Relaxed structures from a DFT study of these cases:
- MoCl5 adsorbed on a full inhibitor layer of bis(dimethylamino)dimethylsilane (bound by SiMe2(NMe2)2 + H* → SiC4H12N* + C2H7N; 1.4 per nm²) on Cu2O(100) with 5.6 bridging OH per nm² (a model of copper's native oxide)
- the reaction O-H* + MoCl5 → O-MoCl4* + HCl at a full inhibitor layer of bis(dimethylamino)dimethylsilane (bound by SiMe2(NMe2)2 + H* → SiC4H12N* + C2H7N; 1.4 per nm²) on Cu2O(100) with 5.6 bridging OH per nm² (a model of copper's native oxide)
- the reaction O-[C4H12NSi]* + MoCl5 → O-MoCl4* + [C4H12NSi]Cl at a full inhibitor layer of bis(dimethylamino)dimethylsilane (bound by SiMe2(NMe2)2 + H* → SiC4H12N* + C2H7N; 1.4 per nm²) on Cu2O(100) with 5.6 bridging OH per nm² (a model of copper's native oxide)
- MoCl5 adsorbed on a full inhibitor layer of bis(dimethylamino)dimethylsilane (bound by SiMe2(NMe2)2 + H* → SiC4H12N* + C2H7N; 1.4 per nm²), less one molecule per cell, on Cu2O(100) with 5.6 bridging OH per nm² (a model of copper's native oxide)
- the reaction O-H* + MoCl5 → O-MoCl4* + HCl at a full inhibitor layer of bis(dimethylamino)dimethylsilane (bound by SiMe2(NMe2)2 + H* → SiC4H12N* + C2H7N; 1.4 per nm²), less one molecule per cell, on Cu2O(100) with 5.6 bridging OH per nm² (a model of copper's native oxide)
- the reaction O-[C4H12NSi]* + MoCl5 → O-MoCl4* + [C4H12NSi]Cl at a full inhibitor layer of bis(dimethylamino)dimethylsilane (bound by SiMe2(NMe2)2 + H* → SiC4H12N* + C2H7N; 1.4 per nm²), less one molecule per cell, on Cu2O(100) with 5.6 bridging OH per nm² (a model of copper's native oxide)

They can include metastable forms and reference structures, such as a clean host or a free molecule. Learned potentials proposed many of the starting structures, and made any amorphous part.

A slab (C8Cu64H38N2O40Si2), relaxed in r2SCAN+rVV10 with the first 56 atoms held:
154
Lattice="11.9648 0 0 0 11.9648 0 0 0 27.5" pbc="T T F"
H 2.984 0.804 6.008
H 8.967 0.816 6.012
H 5.975 3.802 6.002
H 11.955 3.81 6.005
H 2.991 6.791 6.003
H 8.97 6.787 6
H 5.982 9.79 6.003
H 11.963 9.783 6.015
O 5.976 2.989 6.521
O 11.957 2.994 6.521
O 2.989 5.976 6.522
O 8.971 5.975 6.521
O 5.98 8.975 6.521
O 11.962 8.967 6.53
O 2.984 11.954 6.526
O 8.966 11.963 6.525
Cu 1.565 0.014 7.71
Cu 4.402 0.014 7.711
Cu 7.549 0.019 7.711
Cu 10.384 0.017 7.71
Cu 1.411 3.013 7.706
Cu 4.558 3.011 7.706
Cu 7.394 3.013 7.707
Cu 10.54 3.014 7.707
Cu 1.57 6.001 7.706
Cu 4.406 5.999 7.708
Cu 7.552 5.999 7.706
Cu 10.388 6.001 7.708
Cu 1.416 8.988 7.714
Cu 4.563 8.997 7.706
Cu 7.397 8.995 7.708
Cu 10.542 8.988 7.713
O 5.975 0.001 8.656
O 2.984 2.989 8.651
O 8.967 2.991 8.653
O 5.98 5.982 8.652
O 11.962 5.983 8.652
O 2.992 8.972 8.655
O 8.968 8.971 8.656
O 11.957 11.963 8.655
Cu 2.983 1.487 9.713
Cu 5.978 1.505 9.71
Cu 8.969 1.488 9.714
Cu 11.959 1.503 9.708
Cu 2.985 4.491 9.708
Cu 5.98 4.481 9.716
Cu 8.97 4.493 9.71
Cu 11.96 4.482 9.714
Cu 2.989 7.469 9.715
Cu 5.978 7.486 9.708
Cu 8.969 7.469 9.718
Cu 11.961 7.485 9.71
Cu 2.986 10.476 9.71
Cu 5.977 10.463 9.717
Cu 8.969 10.476 9.71
Cu 11.958 10.46 9.715
O 8.953 0 10.793
O 6.014 2.991 10.793
O 11.901 2.986 10.791
O 3.009 5.976 10.782
O 9.001 5.979 10.783
O 0.033 8.969 10.796
O 5.929 8.973 10.789
O 2.979 11.959 10.793
Cu 1.457 2.954 11.823
Cu 4.492 2.974 11.823
Cu 10.498 5.934 11.843
Cu 4.512 6.011 11.836
Cu 7.443 9.005 11.83
Cu 10.478 8.984 11.828
Cu 7.464 0.017 11.875
Cu 10.442 0 11.871
Cu 7.476 3.025 11.911
Cu 10.436 2.996 11.909
Cu 1.53 5.92 11.861
Cu 7.517 6.029 11.853
Cu 1.505 8.908 11.902
Cu 4.464 8.945 11.906
Cu 1.48 11.935 11.86
Cu 4.465 11.953 11.878
O 5.965 0.027 12.94
O 2.974 2.925 12.858
O 0.029 5.867 12.906
O 6.015 6.079 12.891
O 8.961 9.035 12.864
O 11.946 11.931 12.931
O 8.956 3.046 13.006
O 2.984 8.869 12.999
Cu 2.942 1.365 13.833
Cu 2.994 4.482 13.837
Cu 5.911 4.476 13.768
Cu 8.991 7.467 13.822
Cu 11.918 7.481 13.769
Cu 0.029 1.52 13.909
Cu 8.972 1.455 13.919
Cu 5.874 1.605 13.87
Cu 0.046 4.308 13.881
Cu 9.095 4.628 13.937
Cu 3.113 7.291 13.942
Cu 6.021 7.633 13.872
Cu 5.992 10.432 13.904
Cu 11.91 10.353 13.87
Cu 2.944 10.472 13.892
Cu 8.957 10.584 13.856
O 5.755 3.083 14.955
O 11.82 8.879 14.965
O 2.909 11.922 15.04
O 8.917 0.012 15.076
O 0.081 2.918 15.118
O 3.084 5.842 15.082
O 9.093 6.094 15.051
O 6.014 9.023 15.097
H 0.952 2.94 15.538
H 2.054 11.926 15.49
H 9.721 0 15.61
H 3.904 5.646 15.591
H 9.916 6.287 15.551
H 6.858 9.033 15.567
H 6.935 5.795 16.132
H 0.899 6 16.235
Si 5.696 3.286 16.583
Si 11.829 8.621 16.585
H 8.131 3.658 16.746
H 2.248 7.975 16.655
H 11.55 4.97 16.821
H 5.752 6.949 16.76
H 3.458 2.275 16.889
N 5.165 4.931 16.919
C 6.203 5.963 16.926
N 11.149 7.037 16.923
H 4.729 1.071 16.988
C 0.119 5.912 16.995
H 2.058 9.688 17.01
H 9.763 9.954 16.964
H 7.725 1.971 17.056
C 7.413 3.002 17.249
C 1.625 8.7 17.188
H 11.228 10.92 17.171
C 4.46 2.088 17.286
C 10.777 9.943 17.376
H 9.594 5.945 17.82
H 9.347 7.689 17.804
H 3.387 4.443 17.94
H 6.747 5.995 17.882
H 3.773 6.163 17.898
C 10.098 6.91 17.931
C 4.204 5.161 17.995
H 0.61 5.845 17.979
H 7.482 3.185 18.325
H 1.701 8.487 18.259
H 4.412 2.124 18.377
H 10.704 9.839 18.461
H 4.663 5.093 18.994
H 10.489 6.965 18.958

A slab (C8Cl5Cu64H38MoN2O40Si2, net moment 1 μB), relaxed in r2SCAN+rVV10 with the first 56 atoms held:
160
Lattice="11.9648 0 0 0 11.9648 0 0 0 27.5" pbc="T T F"
H 2.984 0.804 6.008
H 8.967 0.816 6.012
H 5.975 3.802 6.002
H 11.955 3.81 6.005
H 2.991 6.791 6.003
H 8.97 6.787 6
H 5.982 9.79 6.003
H 11.963 9.783 6.015
O 5.976 2.989 6.521
O 11.957 2.994 6.521
O 2.989 5.976 6.522
O 8.971 5.975 6.521
O 5.98 8.975 6.521
O 11.962 8.967 6.53
O 2.984 11.954 6.526
O 8.966 11.963 6.525
Cu 1.565 0.014 7.71
Cu 4.402 0.014 7.711
Cu 7.549 0.019 7.711
Cu 10.384 0.017 7.71
Cu 1.411 3.013 7.706
Cu 4.558 3.011 7.706
Cu 7.394 3.013 7.707
Cu 10.54 3.014 7.707
Cu 1.57 6.001 7.706
Cu 4.406 5.999 7.708
Cu 7.552 5.999 7.706
Cu 10.388 6.001 7.708
Cu 1.416 8.988 7.714
Cu 4.563 8.997 7.706
Cu 7.397 8.995 7.708
Cu 10.542 8.988 7.713
O 5.975 0.001 8.656
O 2.984 2.989 8.651
O 8.967 2.991 8.653
O 5.98 5.982 8.652
O 11.962 5.983 8.652
O 2.992 8.972 8.655
O 8.968 8.971 8.656
O 11.957 11.963 8.655
Cu 2.983 1.487 9.713
Cu 5.978 1.505 9.71
Cu 8.969 1.488 9.714
Cu 11.959 1.503 9.708
Cu 2.985 4.491 9.708
Cu 5.98 4.481 9.716
Cu 8.97 4.493 9.71
Cu 11.96 4.482 9.714
Cu 2.989 7.469 9.715
Cu 5.978 7.486 9.708
Cu 8.969 7.469 9.718
Cu 11.961 7.485 9.71
Cu 2.986 10.476 9.71
Cu 5.977 10.463 9.717
Cu 8.969 10.476 9.71
Cu 11.958 10.46 9.715
O 5.895 2.993 10.792
O 11.924 2.994 10.774
O 2.888 5.972 10.792
O 9.089 5.976 10.796
O 0.031 8.972 10.803
O 5.961 8.971 10.792
O 3.082 11.959 10.788
O 8.945 11.963 10.768
Cu 10.409 2.981 11.809
Cu 4.423 5.99 11.809
Cu 7.547 5.979 11.799
Cu 7.472 8.94 11.845
Cu 1.552 11.896 11.794
Cu 10.474 11.904 11.763
Cu 7.483 0.01 11.855
Cu 1.422 2.88 11.868
Cu 4.39 2.937 11.861
Cu 7.39 3.001 11.858
Cu 10.546 6.113 11.934
Cu 4.474 8.937 11.883
Cu 1.499 8.983 11.924
Cu 10.506 8.976 11.89
Cu 4.575 11.923 11.873
Cu 1.462 6.115 11.958
O 5.991 6.003 12.775
O 0.018 11.839 12.778
O 2.894 2.793 12.941
O 8.916 2.996 12.876
O 8.975 8.909 12.913
O 6.056 0.024 12.977
O 2.998 8.902 12.98
O 0.022 6.302 13.097
Cu 11.739 1.484 13.668
Cu 2.938 4.398 13.826
Cu 5.876 4.463 13.762
Cu 11.84 4.585 13.766
Cu 6.08 7.518 13.81
Cu 3.343 1.278 13.887
Cu 8.896 1.447 13.858
Cu 5.981 1.614 13.917
Cu 8.997 4.533 13.865
Cu 3.096 7.323 13.942
Cu 8.996 7.347 13.89
Cu 6.115 10.397 13.907
Cu 11.758 10.366 13.883
Cu 8.917 10.484 13.857
Cu 3.434 10.399 13.976
Cu 11.825 7.857 14.124
O 11.576 3.016 14.711
O 8.746 11.948 14.95
O 5.757 3.103 14.99
O 3.03 5.81 14.986
O 6.151 8.915 15.014
O 3.982 11.873 14.961
O 8.957 5.921 15.058
H 0.223 2.901 15.449
O 11.713 9.25 15.358
H 6.964 8.899 15.535
H 3.799 5.606 15.572
H 9.705 5.893 15.699
H 9.364 11.912 15.703
Cl 1.009 0.328 15.75
H 3.486 11.836 15.793
H 0.447 5.165 15.906
H 6.706 5.883 16.142
Cl 2.572 9.167 16.23
H 0.476 6.889 16.259
H 9.468 8.596 16.296
Si 5.602 3.323 16.617
C 0.29 5.907 16.697
H 7.99 3.849 16.813
H 5.465 6.99 16.758
H 3.439 2.112 16.894
H 10.656 3.724 16.916
N 4.969 4.944 16.894
C 5.954 6.024 16.924
H 8.176 7.529 16.9
Mo 0.462 10.243 16.859
H 4.839 1.074 17.165
H 7.697 2.155 17.2
N 10.897 5.793 17.233
C 9.017 8.163 17.193
C 4.437 2.075 17.339
C 7.311 3.17 17.335
H 1.05 5.739 17.469
Cl 10.403 11.265 17.542
C 10.668 4.435 17.747
H 8.663 8.978 17.826
H 3.184 4.388 17.871
H 3.519 6.125 17.851
H 6.477 6.074 17.893
C 3.974 5.134 17.953
Si 10.22 7.117 18.127
H 9.708 4.363 18.252
H 4.327 2.199 18.418
H 7.342 3.401 18.404
H 11.455 4.135 18.451
Cl 11.878 8.357 18.607
Cl 1.662 11.049 18.719
H 4.413 5.069 18.959
H 8.607 5.996 19.612
C 9.516 6.586 19.756
H 10.22 5.99 20.338
H 9.247 7.469 20.338

A slab (C4Cl4Cu64H26MoNO40Si, net moment 1 μB), relaxed in r2SCAN+rVV10 with the first 56 atoms held:
141
Lattice="11.9648 0 0 0 11.9648 0 0 0 27.5" pbc="T T F"
H 2.984 0.804 6.008
H 8.967 0.816 6.012
H 5.975 3.802 6.002
H 11.955 3.81 6.005
H 2.991 6.791 6.003
H 8.97 6.787 6
H 5.982 9.79 6.003
H 11.963 9.783 6.015
O 5.976 2.989 6.521
O 11.957 2.994 6.521
O 2.989 5.976 6.522
O 8.971 5.975 6.521
O 5.98 8.975 6.521
O 11.962 8.967 6.53
O 2.984 11.954 6.526
O 8.966 11.963 6.525
Cu 1.565 0.014 7.71
Cu 4.402 0.014 7.711
Cu 7.549 0.019 7.711
Cu 10.384 0.017 7.71
Cu 1.411 3.013 7.706
Cu 4.558 3.011 7.706
Cu 7.394 3.013 7.707
Cu 10.54 3.014 7.707
Cu 1.57 6.001 7.706
Cu 4.406 5.999 7.708
Cu 7.552 5.999 7.706
Cu 10.388 6.001 7.708
Cu 1.416 8.988 7.714
Cu 4.563 8.997 7.706
Cu 7.397 8.995 7.708
Cu 10.542 8.988 7.713
O 5.975 0.001 8.656
O 2.984 2.989 8.651
O 8.967 2.991 8.653
O 5.98 5.982 8.652
O 11.962 5.983 8.652
O 2.992 8.972 8.655
O 8.968 8.971 8.656
O 11.957 11.963 8.655
Cu 2.983 1.487 9.713
Cu 5.978 1.505 9.71
Cu 8.969 1.488 9.714
Cu 11.959 1.503 9.708
Cu 2.985 4.491 9.708
Cu 5.98 4.481 9.716
Cu 8.97 4.493 9.71
Cu 11.96 4.482 9.714
Cu 2.989 7.469 9.715
Cu 5.978 7.486 9.708
Cu 8.969 7.469 9.718
Cu 11.961 7.485 9.71
Cu 2.986 10.476 9.71
Cu 5.977 10.463 9.717
Cu 8.969 10.476 9.71
Cu 11.958 10.46 9.715
O 5.951 2.992 10.79
O 11.899 2.99 10.785
O 2.999 5.977 10.781
O 8.998 5.979 10.785
O 0.063 8.968 10.792
O 5.993 8.974 10.795
O 3.019 11.958 10.791
O 8.893 11.962 10.789
Cu 1.488 0.031 11.808
Cu 10.404 0.026 11.832
Cu 4.446 2.951 11.846
Cu 4.502 6.015 11.834
Cu 7.501 6.011 11.841
Cu 7.507 8.994 11.847
Cu 4.476 0 11.914
Cu 7.424 0.027 11.902
Cu 1.428 2.945 11.85
Cu 7.417 3.002 11.893
Cu 10.409 2.98 11.866
Cu 1.514 5.888 11.853
Cu 10.485 5.926 11.862
Cu 1.549 8.932 11.883
Cu 4.523 8.961 11.9
Cu 10.538 8.986 11.864
O 11.934 0.068 12.839
O 2.935 2.888 12.89
O 8.918 2.993 12.943
O 0.022 5.831 12.911
O 6.003 6.058 12.888
O 9.024 9.009 12.894
O 5.95 0.059 13.008
O 3.036 8.911 12.975
Cu 2.973 4.458 13.834
Cu 5.847 4.482 13.81
Cu 0.149 7.414 13.824
Cu 8.939 7.44 13.845
Cu 0.119 10.439 13.754
Cu 2.827 1.366 13.908
Cu 8.921 1.449 13.926
Cu 11.817 1.555 13.915
Cu 8.931 4.555 13.897
Cu 3.089 7.344 13.936
Cu 6.081 7.601 13.882
Cu 2.88 10.476 13.916
Cu 8.926 10.562 13.873
Cu 5.823 1.626 13.955
Cu 11.841 4.336 13.958
Cu 6.072 10.46 13.951
O 0.236 8.944 14.823
O 8.816 0.01 15.047
O 5.645 3.113 15.012
O 3.043 5.863 14.996
O 8.845 6.012 14.996
O 11.575 2.933 15.111
O 6.112 9.007 15.072
O 2.792 11.904 15.062
H 3.801 5.657 15.61
H 9.602 6.071 15.612
H 6.918 9.003 15.608
H 1.983 11.859 15.602
H 9.572 11.926 15.658
H 0.219 2.922 15.859
H 6.745 5.792 16.143
Cl 11.731 11.448 16.465
Si 5.411 3.331 16.638
Cl 11.534 6.547 16.585
Mo 11.609 8.973 16.574
H 3.092 2.48 16.735
H 5.603 6.995 16.762
H 4.26 1.18 16.92
N 4.919 5.005 16.89
C 6.008 5.99 16.924
Cl 9.315 9.081 16.858
H 7.826 3.604 17.07
C 4.044 2.213 17.205
H 7.325 1.929 17.287
C 7.032 2.967 17.469
H 3.093 4.619 17.886
H 6.535 5.99 17.888
H 3.59 6.307 17.875
C 3.955 5.28 17.965
Cl 1.279 8.968 18.153
H 3.908 2.242 18.288
H 6.991 3.12 18.55
H 4.399 5.166 18.963

A slab (C4Cl5Cu64H27MoNO40Si, net moment 1 μB), relaxed in r2SCAN+rVV10 with the first 56 atoms held:
143
Lattice="11.9648 0 0 0 11.9648 0 0 0 27.5" pbc="T T F"
H 2.984 0.804 6.008
H 8.967 0.816 6.012
H 5.975 3.802 6.002
H 11.955 3.81 6.005
H 2.991 6.791 6.003
H 8.97 6.787 6
H 5.982 9.79 6.003
H 11.963 9.783 6.015
O 5.976 2.989 6.521
O 11.957 2.994 6.521
O 2.989 5.976 6.522
O 8.971 5.975 6.521
O 5.98 8.975 6.521
O 11.962 8.967 6.53
O 2.984 11.954 6.526
O 8.966 11.963 6.525
Cu 1.565 0.014 7.71
Cu 4.402 0.014 7.711
Cu 7.549 0.019 7.711
Cu 10.384 0.017 7.71
Cu 1.411 3.013 7.706
Cu 4.558 3.011 7.706
Cu 7.394 3.013 7.707
Cu 10.54 3.014 7.707
Cu 1.57 6.001 7.706
Cu 4.406 5.999 7.708
Cu 7.552 5.999 7.706
Cu 10.388 6.001 7.708
Cu 1.416 8.988 7.714
Cu 4.563 8.997 7.706
Cu 7.397 8.995 7.708
Cu 10.542 8.988 7.713
O 5.975 0.001 8.656
O 2.984 2.989 8.651
O 8.967 2.991 8.653
O 5.98 5.982 8.652
O 11.962 5.983 8.652
O 2.992 8.972 8.655
O 8.968 8.971 8.656
O 11.957 11.963 8.655
Cu 2.983 1.487 9.713
Cu 5.978 1.505 9.71
Cu 8.969 1.488 9.714
Cu 11.959 1.503 9.708
Cu 2.985 4.491 9.708
Cu 5.98 4.481 9.716
Cu 8.97 4.493 9.71
Cu 11.96 4.482 9.714
Cu 2.989 7.469 9.715
Cu 5.978 7.486 9.708
Cu 8.969 7.469 9.718
Cu 11.961 7.485 9.71
Cu 2.986 10.476 9.71
Cu 5.977 10.463 9.717
Cu 8.969 10.476 9.71
Cu 11.958 10.46 9.715
O 2.961 0 10.784
O 0.033 2.992 10.793
O 5.953 2.991 10.786
O 2.923 5.973 10.785
O 9.027 5.977 10.792
O 5.989 8.97 10.793
O 11.952 8.97 10.791
O 8.996 11.962 10.789
Cu 7.491 2.961 11.789
Cu 4.436 6.034 11.82
Cu 7.503 6.048 11.817
Cu 4.455 11.883 11.843
Cu 7.493 11.874 11.842
Cu 10.48 0.025 11.873
Cu 1.498 0.052 11.886
Cu 1.508 2.978 11.894
Cu 4.49 2.974 11.905
Cu 10.493 2.974 11.85
Cu 1.478 5.939 11.919
Cu 10.495 5.96 11.902
Cu 1.48 8.971 11.86
Cu 4.484 8.964 11.85
Cu 7.481 8.968 11.873
Cu 10.482 8.98 11.893
O 5.968 6.135 12.821
O 0.005 0.089 12.944
O 8.969 2.939 12.88
O 2.982 8.96 12.911
O 8.979 8.978 12.945
O 5.971 11.768 12.865
O 2.993 2.957 12.97
O 0 5.936 13.008
Cu 6.04 1.427 13.708
Cu 6.03 4.518 13.68
Cu 9.002 4.533 13.812
Cu 0.105 10.455 13.826
Cu 9.021 1.369 13.858
Cu 3.144 4.514 13.943
Cu 3.093 7.429 13.91
Cu 8.889 7.426 13.909
Cu 0.087 7.514 13.927
Cu 5.945 7.583 13.946
Cu 3.075 10.483 13.924
Cu 8.915 10.51 13.941
Cu 3.117 1.405 13.956
Cu 11.827 1.591 13.979
Cu 11.809 4.412 14.008
Cu 5.941 10.311 13.975
O 6.393 2.982 14.702
H 7.373 2.986 14.748
O 0.182 9.018 14.942
O 8.94 5.949 14.982
O 3.141 5.992 15.034
O 3.104 11.904 15.069
O 8.989 11.943 15.07
O 11.778 2.99 15.161
O 5.783 8.935 15.184
H 8.211 0.085 15.648
H 8.183 5.85 15.586
H 3.909 5.966 15.629
H 10.991 2.976 15.724
H 3.878 11.938 15.657
H 6.461 8.924 15.871
Cl 3.782 2.982 16.288
H 9.002 8.242 16.41
H 11.075 11.391 16.496
Cl 6.069 0.541 16.592
Cl 6.07 5.426 16.595
Si 0.224 9.16 16.618
H 0.874 11.524 16.552
Cl 8.452 2.988 16.743
H 10.588 6.21 16.828
H 2.054 7.49 16.836
H 2.666 9.139 16.755
Mo 6.044 2.985 16.859
C 0.014 10.978 16.954
H 9.5 9.786 17.136
C 1.872 8.512 17.176
N 10.921 8.25 17.328
C 9.548 8.702 17.257
C 11.035 6.829 17.618
H 0.116 6.544 17.731
H 11.933 11.18 18.027
H 9.006 8.435 18.172
H 1.974 8.535 18.263
H 10.519 6.592 18.555
Cl 5.905 2.983 19.111

A slab (C4Cl5Cu64H27MoNO40Si, net moment 1 μB), relaxed in r2SCAN+rVV10 with the first 56 atoms held:
143
Lattice="11.9648 0 0 0 11.9648 0 0 0 27.5" pbc="T T F"
H 2.984 0.804 6.008
H 8.967 0.816 6.012
H 5.975 3.802 6.002
H 11.955 3.81 6.005
H 2.991 6.791 6.003
H 8.97 6.787 6
H 5.982 9.79 6.003
H 11.963 9.783 6.015
O 5.976 2.989 6.521
O 11.957 2.994 6.521
O 2.989 5.976 6.522
O 8.971 5.975 6.521
O 5.98 8.975 6.521
O 11.962 8.967 6.53
O 2.984 11.954 6.526
O 8.966 11.963 6.525
Cu 1.565 0.014 7.71
Cu 4.402 0.014 7.711
Cu 7.549 0.019 7.711
Cu 10.384 0.017 7.71
Cu 1.411 3.013 7.706
Cu 4.558 3.011 7.706
Cu 7.394 3.013 7.707
Cu 10.54 3.014 7.707
Cu 1.57 6.001 7.706
Cu 4.406 5.999 7.708
Cu 7.552 5.999 7.706
Cu 10.388 6.001 7.708
Cu 1.416 8.988 7.714
Cu 4.563 8.997 7.706
Cu 7.397 8.995 7.708
Cu 10.542 8.988 7.713
O 5.975 0.001 8.656
O 2.984 2.989 8.651
O 8.967 2.991 8.653
O 5.98 5.982 8.652
O 11.962 5.983 8.652
O 2.992 8.972 8.655
O 8.968 8.971 8.656
O 11.957 11.963 8.655
Cu 2.983 1.487 9.713
Cu 5.978 1.505 9.71
Cu 8.969 1.488 9.714
Cu 11.959 1.503 9.708
Cu 2.985 4.491 9.708
Cu 5.98 4.481 9.716
Cu 8.97 4.493 9.71
Cu 11.96 4.482 9.714
Cu 2.989 7.469 9.715
Cu 5.978 7.486 9.708
Cu 8.969 7.469 9.718
Cu 11.961 7.485 9.71
Cu 2.986 10.476 9.71
Cu 5.977 10.463 9.717
Cu 8.969 10.476 9.71
Cu 11.958 10.46 9.715
O 8.994 0.001 10.794
O 0.018 2.986 10.79
O 6.046 2.992 10.792
O 3.013 5.975 10.778
O 8.973 5.979 10.788
O 5.934 8.97 10.782
O 11.925 8.968 10.79
O 2.921 11.962 10.789
Cu 1.536 2.956 11.837
Cu 1.528 5.932 11.849
Cu 10.484 5.938 11.833
Cu 7.471 11.937 11.826
Cu 4.564 2.962 11.882
Cu 7.54 3.019 11.876
Cu 10.513 2.997 11.893
Cu 4.488 5.998 11.867
Cu 7.486 6.041 11.863
Cu 1.435 8.941 11.881
Cu 4.444 8.97 11.855
Cu 7.417 9.006 11.857
Cu 10.424 8.996 11.851
Cu 1.455 11.925 11.908
Cu 4.42 11.948 11.851
Cu 10.46 11.944 11.908
O 3.041 2.926 12.892
O 0.025 5.895 12.885
O 5.987 6.082 12.918
O 2.948 8.941 12.914
O 8.917 9.054 12.902
O 5.95 11.913 12.86
O 9.028 3.047 12.972
O 11.936 11.866 13
Cu 6.135 1.543 13.756
Cu 6.089 4.489 13.807
Cu 8.96 7.483 13.842
Cu 11.83 7.463 13.817
Cu 2.903 1.375 13.901
Cu 0.082 1.47 13.94
Cu 9.005 1.469 13.909
Cu 0.101 4.351 13.877
Cu 2.997 4.492 13.882
Cu 9.136 4.612 13.938
Cu 2.994 7.405 13.9
Cu 5.9 7.601 13.935
Cu 5.884 10.403 13.905
Cu 2.916 10.463 13.92
Cu 8.869 10.581 13.914
Cu 11.811 10.307 13.96
O 6.398 3.01 14.917
O 0.119 2.932 15.045
O 2.905 5.961 15.002
O 9.053 6.084 15.005
O 11.63 8.825 15.025
O 2.748 11.885 15.041
O 8.958 0.044 15.062
O 5.698 9.011 15.096
H 7.348 3.047 15.163
H 0.912 2.931 15.603
H 9.803 6.303 15.631
H 8.217 0.133 15.68
H 3.621 5.887 15.657
H 3.46 11.956 15.697
H 6.35 9.016 15.807
H 0.747 6.106 16.121
Cl 3.325 2.91 16.19
Cl 5.737 0.564 16.455
Cl 5.616 5.264 16.734
Si 11.427 8.591 16.655
H 11.554 4.92 16.752
H 9.129 9.494 16.792
C 0.015 5.916 16.911
N 10.909 6.922 16.893
Mo 5.649 2.919 16.986
H 1.88 8.273 17.032
H 10.334 10.761 16.983
C 10.093 9.731 17.254
H 1.408 9.952 17.291
Cl 8.009 2.917 17.35
C 1.105 8.915 17.458
H 9.567 5.633 17.88
H 0.554 5.904 17.868
H 9.101 7.33 17.912
C 9.95 6.652 17.977
H 9.968 9.687 18.338
H 1.081 8.742 18.537
H 10.407 6.751 18.97
Cl 5.085 2.703 19.157

A slab (C4Cl5Cu64H27MoNO40Si, net moment 1 μB), relaxed in r2SCAN+rVV10 with the first 56 atoms held:
143
Lattice="11.9648 0 0 0 11.9648 0 0 0 27.5" pbc="T T F"
H 2.984 0.804 6.008
H 8.967 0.816 6.012
H 5.975 3.802 6.002
H 11.955 3.81 6.005
H 2.991 6.791 6.003
H 8.97 6.787 6
H 5.982 9.79 6.003
H 11.963 9.783 6.015
O 5.976 2.989 6.521
O 11.957 2.994 6.521
O 2.989 5.976 6.522
O 8.971 5.975 6.521
O 5.98 8.975 6.521
O 11.962 8.967 6.53
O 2.984 11.954 6.526
O 8.966 11.963 6.525
Cu 1.565 0.014 7.71
Cu 4.402 0.014 7.711
Cu 7.549 0.019 7.711
Cu 10.384 0.017 7.71
Cu 1.411 3.013 7.706
Cu 4.558 3.011 7.706
Cu 7.394 3.013 7.707
Cu 10.54 3.014 7.707
Cu 1.57 6.001 7.706
Cu 4.406 5.999 7.708
Cu 7.552 5.999 7.706
Cu 10.388 6.001 7.708
Cu 1.416 8.988 7.714
Cu 4.563 8.997 7.706
Cu 7.397 8.995 7.708
Cu 10.542 8.988 7.713
O 5.975 0.001 8.656
O 2.984 2.989 8.651
O 8.967 2.991 8.653
O 5.98 5.982 8.652
O 11.962 5.983 8.652
O 2.992 8.972 8.655
O 8.968 8.971 8.656
O 11.957 11.963 8.655
Cu 2.983 1.487 9.713
Cu 5.978 1.505 9.71
Cu 8.969 1.488 9.714
Cu 11.959 1.503 9.708
Cu 2.985 4.491 9.708
Cu 5.98 4.481 9.716
Cu 8.97 4.493 9.71
Cu 11.96 4.482 9.714
Cu 2.989 7.469 9.715
Cu 5.978 7.486 9.708
Cu 8.969 7.469 9.718
Cu 11.961 7.485 9.71
Cu 2.986 10.476 9.71
Cu 5.977 10.463 9.717
Cu 8.969 10.476 9.71
Cu 11.958 10.46 9.715
O 2.966 0 10.783
O 0.033 2.991 10.793
O 5.971 2.991 10.785
O 2.932 5.973 10.785
O 9.02 5.977 10.791
O 5.979 8.97 10.792
O 11.95 8.97 10.79
O 8.99 11.963 10.789
Cu 7.509 2.969 11.787
Cu 4.444 6.049 11.823
Cu 7.503 6.064 11.824
Cu 4.459 11.875 11.845
Cu 7.49 11.865 11.846
Cu 10.477 0.027 11.867
Cu 1.501 0.051 11.884
Cu 1.513 2.98 11.888
Cu 4.499 2.977 11.89
Cu 10.496 2.978 11.854
Cu 1.484 5.943 11.914
Cu 10.494 5.964 11.892
Cu 1.475 8.974 11.863
Cu 4.475 8.967 11.853
Cu 7.475 8.969 11.867
Cu 10.473 8.981 11.883
O 5.971 6.168 12.831
O 0.004 0.085 12.935
O 8.978 2.952 12.892
O 2.974 8.968 12.917
O 8.972 8.982 12.937
O 5.971 11.748 12.872
O 3.004 2.96 12.955
O 0.001 5.945 12.995
Cu 6.032 1.41 13.708
Cu 6.028 4.547 13.681
Cu 9.04 4.546 13.823
Cu 0.073 10.458 13.832
Cu 9.051 1.379 13.862
Cu 3.127 4.518 13.932
Cu 3.071 7.435 13.912
Cu 8.936 7.434 13.91
Cu 0.05 7.519 13.924
Cu 3.052 10.492 13.93
Cu 8.938 10.514 13.935
Cu 3.104 1.411 13.952
Cu 11.881 1.591 13.97
Cu 11.866 4.415 13.994
Cu 5.918 7.605 13.968
Cu 5.92 10.302 13.995
O 6.395 2.987 14.664
H 7.374 2.989 14.695
O 0.112 9.019 14.947
O 3.103 5.993 15.03
O 9.004 5.965 14.992
O 11.888 2.994 15.149
O 3.071 11.915 15.073
O 9.022 11.946 15.065
O 5.741 8.943 15.218
H 8.244 0.089 15.642
H 8.242 5.867 15.592
H 3.866 5.966 15.633
H 11.127 2.981 15.744
H 3.842 11.948 15.665
H 6.423 8.93 15.901
Cl 3.794 2.988 16.247
H 8.849 8.232 16.506
H 11.083 11.418 16.51
H 0.886 11.49 16.55
Cl 6.086 0.546 16.567
Cl 6.087 5.438 16.559
Si 0.147 9.148 16.624
Cl 8.462 2.999 16.692
Mo 6.058 2.994 16.823
H 1.907 7.404 16.838
H 2.583 9.029 16.783
H 9.433 9.844 16.975
C 0.011 10.973 16.96
H 10.361 6.234 17.075
C 1.762 8.428 17.19
N 10.805 8.292 17.327
C 9.448 8.788 17.253
H 11.916 6.588 17.85
C 10.878 6.91 17.768
H 11.945 11.176 18.033
H 8.94 8.682 18.219
H 1.856 8.434 18.278
H 10.413 6.799 18.754
Cl 5.923 2.996 19.075
